Relaxed structures: P-3m1 NiTe2(0001) on Fm-3m MgS(100)

12 cells of NiTe2(0001) on 11 of MgS(100), with [11-20] along [01-2]; the film is strained by +0.7% and −4.8% in the plane and +3.6% along its normal. The learned potential PET-MAD placed the film on the substrate, for up to three pairs of terminations. DFT then relaxed up to 6 Å on each side of the interface, with the rest of the substrate held and the rest of the film rigid, and the same atoms of each slab alone.

The interface (77 Mg, 36 Ni, 77 S and 72 Te atoms), relaxed in r2SCAN+rVV10:
262
Lattice="3.6629 10.9889 0 -10.9889 7.3259 0 0 0 46.08" pbc="T T F"
S -1.833 1.828 6.738
S -5.496 5.491 6.738
S -1.833 5.491 6.738
S 1.83 5.491 6.738
S -9.159 9.153 6.738
S -5.496 9.153 6.738
S -1.833 9.153 6.738
S 1.83 9.153 6.738
S -5.496 12.816 6.738
S -1.833 12.816 6.738
S -5.496 16.479 6.738
Mg -3.666 3.662 6.921
Mg -0.003 3.662 6.921
Mg -7.329 7.325 6.921
Mg -3.666 7.325 6.921
Mg -0.003 7.325 6.921
Mg -7.329 10.988 6.921
Mg -3.666 10.988 6.921
Mg -0.003 10.988 6.921
Mg 3.66 10.988 6.921
Mg -7.329 14.651 6.921
Mg -3.666 14.651 6.921
Mg -1.832 1.83 9.349
Mg -5.495 5.493 9.349
Mg -1.832 5.493 9.349
Mg 1.831 5.494 9.349
Mg -9.158 9.156 9.349
Mg -5.495 9.156 9.349
Mg -1.832 9.156 9.349
Mg 1.831 9.156 9.349
Mg -5.495 12.819 9.349
Mg -1.832 12.819 9.349
Mg -5.495 16.482 9.349
S -3.664 3.66 9.429
S -0.001 3.66 9.429
S -7.327 7.323 9.429
S -3.664 7.323 9.429
S -0.001 7.323 9.429
S -7.327 10.986 9.429
S -3.664 10.986 9.429
S -0.001 10.986 9.429
S 3.662 10.986 9.429
S -7.327 14.649 9.429
S -3.664 14.649 9.429
Mg 0 0 11.993
S -1.831 1.831 11.993
Mg -3.663 3.663 11.993
Mg 0 3.663 11.993
S -5.494 5.494 11.993
S -1.831 5.494 11.993
S 1.831 5.494 11.993
Mg -7.326 7.326 11.993
Mg -3.663 7.326 11.993
Mg 0 7.326 11.993
S -9.157 9.157 11.993
S -5.494 9.157 11.993
S -1.832 9.157 11.993
S 1.831 9.157 11.993
Mg -7.326 10.989 11.993
Mg -3.663 10.989 11.993
Mg 0 10.989 11.993
S -5.494 12.82 11.993
S -1.832 12.82 11.993
Mg -7.326 14.652 11.993
Mg -3.663 14.652 11.993
S -5.494 16.483 11.993
S 0 0 14.583
Mg -1.831 1.831 14.583
S -3.663 3.663 14.583
S 0 3.663 14.583
Mg -5.494 5.494 14.583
Mg -1.831 5.494 14.583
Mg 1.831 5.494 14.583
S -7.326 7.326 14.583
S -3.663 7.326 14.583
S 0 7.326 14.583
Mg -9.157 9.157 14.583
Mg -5.494 9.157 14.583
Mg -1.832 9.157 14.583
Mg 1.831 9.157 14.583
S -7.326 10.989 14.583
S -3.663 10.989 14.583
S 0 10.989 14.583
Mg -5.494 12.82 14.583
Mg -1.832 12.82 14.583
S -7.326 14.652 14.583
S -3.663 14.652 14.583
Mg -5.494 16.483 14.583
Mg 0 0 17.173
S -1.831 1.831 17.173
Mg -3.663 3.663 17.173
Mg 0 3.663 17.173
S -5.494 5.494 17.173
S -1.831 5.494 17.173
S 1.831 5.494 17.173
Mg -7.326 7.326 17.173
Mg -3.663 7.326 17.173
Mg 0 7.326 17.173
S -9.157 9.157 17.173
S -5.494 9.157 17.173
S -1.832 9.157 17.173
S 1.831 9.157 17.173
Mg -7.326 10.989 17.173
Mg -3.663 10.989 17.173
Mg 0 10.989 17.173
S -5.494 12.82 17.173
S -1.832 12.82 17.173
Mg -7.326 14.652 17.173
Mg -3.663 14.652 17.173
S -5.494 16.483 17.173
S 0.002 0.003 19.733
S -0.001 3.668 19.748
S -7.326 7.322 19.748
S -7.328 10.988 19.735
S -3.663 10.987 19.739
S 0.002 10.994 19.738
S -7.326 14.653 19.739
Mg -1.834 1.846 19.785
S -3.663 3.666 19.759
Mg -5.489 5.493 19.802
Mg -1.837 5.501 19.801
Mg 1.823 5.498 19.787
S -3.661 7.328 19.762
S 0.002 7.335 19.753
Mg -5.492 9.146 19.787
Mg -9.156 9.159 19.777
Mg -1.832 9.154 19.798
Mg 1.832 9.162 19.789
Mg -5.495 12.817 19.79
Mg -1.831 12.828 19.795
S -3.666 14.647 19.753
Mg -5.486 16.482 19.789
Mg -10.982 7.33 22.227
Mg -7.328 10.988 22.235
Mg -3.662 10.986 22.24
Mg -0.001 11.002 22.235
Mg -7.325 14.652 22.238
Mg -3.677 3.673 22.312
Mg -0.014 3.687 22.275
Mg -7.313 7.304 22.277
Mg -3.656 7.323 22.32
Mg 0.003 7.346 22.283
Mg -3.667 14.636 22.285
S -1.829 1.848 22.385
S -5.497 5.484 22.399
S -1.832 5.513 22.401
S 1.821 5.505 22.387
S -5.495 9.146 22.383
S -9.157 9.157 22.372
S -1.816 9.176 22.41
S 1.855 9.185 22.399
S -5.518 12.798 22.397
S -1.843 12.812 22.398
S -5.488 16.475 22.395
Te -4.243 3.69 25.625
Te -3.124 7.362 25.618
Te -0.563 4.515 25.677
Te -6.787 6.53 25.685
Te 0.57 8.196 25.675
Te -5.551 10.185 25.743
Te -1.882 11.033 25.68
Te 1.821 11.877 25.744
Te -7.908 12.828 25.749
Te -4.256 13.841 25.685
Te -9.18 9.194 25.811
Te -6.759 16.515 25.75
Ni -2.192 3.063 27.032
Ni -4.665 5.842 26.976
Ni -1.021 6.704 26.984
Ni -3.438 9.498 27.024
Ni 0.208 10.37 27.031
Ni -2.177 13.185 27.014
Ni -10.762 7.667 27.138
Ni -7.081 8.631 27.128
Ni -9.511 11.346 27.13
Ni -5.829 12.313 27.107
Ni -8.335 14.989 27.08
Ni -4.649 15.963 27.067
Te -2.596 5.214 28.33
Te -1.364 8.85 28.335
Te -0.117 12.54 28.344
Te -0.124 2.514 28.421
Te -6.213 4.332 28.352
Te 1.055 6.175 28.392
Te -8.643 7.099 28.436
Te -4.975 7.968 28.37
Te 2.29 9.812 28.398
Te -7.398 10.792 28.44
Te -3.731 11.657 28.366
Te -6.22 14.452 28.412
Te -4.111 3.79 31.192
Te -0.448 4.706 31.192
Te -6.553 6.537 31.192
Te -2.89 7.453 31.192
Te 0.773 8.369 31.192
Te -8.995 9.285 31.192
Te -5.332 10.2 31.192
Te -1.669 11.116 31.192
Te 1.994 12.032 31.192
Te -7.774 12.947 31.192
Te -4.111 13.863 31.192
Te -6.553 16.61 31.192
Ni -2.046 3.191 32.543
Ni -4.488 5.938 32.543
Ni -0.825 6.853 32.543
Ni -10.592 7.769 32.543
Ni -6.93 8.685 32.543
Ni -3.267 9.601 32.543
Ni 0.396 10.516 32.543
Ni -9.371 11.432 32.543
Ni -5.709 12.348 32.543
Ni -2.046 13.264 32.543
Ni -8.151 15.095 32.543
Ni -4.488 16.011 32.543
Te 0.021 2.59 33.892
Te -6.084 4.422 33.892
Te -2.421 5.338 33.892
Te 1.242 6.253 33.892
Te -8.526 7.169 33.892
Te -4.863 8.085 33.892
Te -1.2 9 33.892
Te 2.463 9.916 33.892
Te -7.305 10.832 33.892
Te -3.642 11.748 33.892
Te 0.021 12.663 33.892
Te -6.084 14.495 33.892
Te -1.508 1.08 36.682
Te -3.95 3.827 36.682
Te -0.287 4.743 36.682
Te -6.392 6.574 36.682
Te -2.729 7.49 36.682
Te 0.934 8.406 36.682
Te -8.834 9.321 36.682
Te -5.171 10.237 36.682
Te -1.508 11.153 36.682
Te -7.613 12.984 36.682
Te -3.95 13.9 36.682
Te -6.392 16.647 36.682
Ni -1.87 3.229 38.014
Ni -4.312 5.976 38.014
Ni -0.649 6.892 38.014
Ni -10.417 7.808 38.014
Ni -6.754 8.724 38.014
Ni -3.091 9.639 38.014
Ni 0.572 10.555 38.014
Ni -9.196 11.471 38.014
Ni -5.533 12.387 38.014
Ni -1.87 13.302 38.014
Ni -7.975 15.134 38.014
Ni -4.312 16.05 38.014
Te 0.207 2.635 39.392
Te -5.898 4.466 39.392
Te -2.235 5.382 39.392
Te 1.428 6.298 39.392
Te -8.34 7.214 39.392
Te -4.677 8.129 39.392
Te -1.014 9.045 39.392
Te 2.649 9.961 39.392
Te -7.119 10.876 39.392
Te -3.456 11.792 39.392
Te 0.207 12.708 39.392
Te -5.898 14.539 39.392

The strained slab of P-3m1 NiTe2(0001) alone (36 Ni and 72 Te atoms), relaxed in r2SCAN+rVV10:
108
Lattice="3.6629 10.9889 0 -10.9889 7.3259 0 0 0 26.88" pbc="T T F"
Te -4.285 3.691 6.601
Te -0.622 4.607 6.602
Te -6.728 6.439 6.602
Te -3.065 7.354 6.602
Te 0.599 8.27 6.602
Te -9.17 9.185 6.603
Te -5.507 10.101 6.602
Te -1.844 11.017 6.602
Te 1.819 11.933 6.602
Te -7.949 12.849 6.602
Te -4.286 13.764 6.602
Te -6.728 16.511 6.602
Ni -2.199 3.094 7.97
Ni -4.641 5.841 7.97
Ni -0.978 6.757 7.97
Ni -10.746 7.673 7.971
Ni -7.083 8.589 7.97
Ni -3.42 9.505 7.97
Ni 0.243 10.42 7.97
Ni -9.525 11.336 7.97
Ni -5.862 12.252 7.97
Ni -2.199 13.168 7.97
Ni -8.304 14.999 7.971
Ni -4.641 15.915 7.97
Te -0.109 2.497 9.293
Te -6.214 4.329 9.293
Te -2.551 5.244 9.293
Te 1.111 6.16 9.293
Te -8.656 7.076 9.293
Te -4.993 7.991 9.293
Te -1.33 8.907 9.293
Te 2.332 9.823 9.293
Te -7.435 10.739 9.293
Te -3.772 11.655 9.293
Te -0.109 12.57 9.292
Te -6.214 14.402 9.293
Te -4.092 3.767 12.093
Te -0.429 4.683 12.093
Te -6.534 6.515 12.093
Te -2.871 7.43 12.093
Te 0.792 8.346 12.093
Te -8.976 9.262 12.093
Te -5.313 10.178 12.093
Te -1.65 11.093 12.093
Te 2.013 12.009 12.093
Te -7.755 12.925 12.093
Te -4.092 13.841 12.093
Te -6.534 16.588 12.093
Ni -2.027 3.168 13.445
Ni -4.469 5.915 13.445
Ni -0.806 6.831 13.445
Ni -10.574 7.746 13.445
Ni -6.911 8.662 13.445
Ni -3.248 9.578 13.445
Ni 0.415 10.494 13.445
Ni -9.353 11.409 13.445
Ni -5.69 12.325 13.445
Ni -2.027 13.241 13.445
Ni -8.132 15.072 13.445
Ni -4.469 15.988 13.445
Te 0.04 2.568 14.793
Te -6.065 4.399 14.793
Te -2.402 5.315 14.793
Te 1.261 6.231 14.793
Te -8.507 7.146 14.793
Te -4.844 8.062 14.793
Te -1.181 8.978 14.793
Te 2.482 9.894 14.793
Te -7.286 10.809 14.793
Te -3.623 11.725 14.793
Te 0.04 12.641 14.793
Te -6.065 14.472 14.793
Te -1.49 1.057 17.584
Te -3.932 3.804 17.584
Te -0.268 4.72 17.584
Te -6.373 6.551 17.584
Te -2.711 7.467 17.584
Te 0.952 8.383 17.584
Te -8.815 9.299 17.584
Te -5.152 10.214 17.584
Te -1.49 11.13 17.584
Te -7.594 12.962 17.584
Te -3.932 13.877 17.584
Te -6.373 16.625 17.584
Ni -1.851 3.206 18.915
Ni -4.293 5.954 18.915
Ni -0.63 6.869 18.915
Ni -10.398 7.785 18.915
Ni -6.735 8.701 18.915
Ni -3.072 9.617 18.915
Ni 0.591 10.532 18.915
Ni -9.177 11.448 18.915
Ni -5.514 12.364 18.915
Ni -1.851 13.28 18.915
Ni -7.956 15.111 18.915
Ni -4.293 16.027 18.915
Te 0.226 2.612 20.293
Te -5.879 4.444 20.293
Te -2.216 5.359 20.293
Te 1.447 6.275 20.293
Te -8.321 7.191 20.293
Te -4.658 8.107 20.293
Te -0.995 9.022 20.293
Te 2.668 9.938 20.293
Te -7.1 10.854 20.293
Te -3.437 11.77 20.293
Te 0.226 12.685 20.293
Te -5.879 14.517 20.293
